Tetragonal Sc2FeGe4Sn2 from first principles

Sc2FeGe4Sn2 was derived from Sc2FeAl4Si2 (I4/mmm; itself a constructed crystal) by replacing Si by Sn, then replacing Al by Ge.

The geometry is from PBEsol (420 eV cutoff) under symmetry constraints. Values from the hybrid HSE06, the machine-learned potential MACE-MPA-0 and r2SCAN follow a separate relaxation.

Computing times, on virtual CPUs of a shared AMD EPYC server
Method | k-points | One run
PBEsol | 7×7×7 | 42 s on 1 CPU
r2SCAN | 7×7×7 | 42 s on 1 CPU
HSE06 | 7×7×7 | 92 s on 8 CPUs
MACE-MPA-0 | n/a | under 1 s on 1 CPU
One run is the wall time to compute the 9-atom cell from scratch, at fixed geometry with those k-points, plus any analysis of its bands, orbitals and charges, which differs between methods.

A machine-learned potential finds that this structure, once disturbed, distorts and gains at least 69 meV per atom. PBEsol: This metal's shear constants change too much with the k-mesh or smearing to give. The properties listed below are for a state with no moment on Fe. HSE06 tends to make a metal's bands too wide and its moments too large, so a GGA is often nearer to measurement. The density of states is a broadened average over interpolated bands, and can be 20% or more from the value at the Fermi level itself.

Property | PBEsol | HSE06 | MACE-MPA-0 | r2SCAN
Formation energy (eV/atom) | −0.338 | −0.092 | −0.230 | −0.173
Volume per atom (Å³) | 18.89 | 19.20 | 19.48 | 19.38
Bulk modulus (GPa) | n/a | n/a | n/a | 81
Density of states at E_F (states/eV per atom) | 0.36 | 0.24 | n/a | 0.31
Highest phonon at Γ (cm⁻¹) | 257 | n/a | 214 | 253

It has no band gap in PBEsol. It has none in HSE06 either.

At 0 K, r2SCAN finds no imaginary vibration at the zone centre, though MACE-MPA-0 finds a vibration that is very soft or unstable.

data_Sc2FeGe4Sn2
_symmetry_space_group_name_H-M 'I4/mmm'
_symmetry_Int_Tables_number 139
_cell_length_a 4.292
_cell_length_b 4.292
_cell_length_c 18.458
_cell_angle_alpha 90
_cell_angle_beta 90
_cell_angle_gamma 90
loop_
_atom_site_label
_atom_site_fract_x
_atom_site_fract_y
_atom_site_fract_z
Ge1 0 0.5 0.0691
Sn1 0 0 0.321
Sc1 0 0 0.1657
Fe1 0 0 0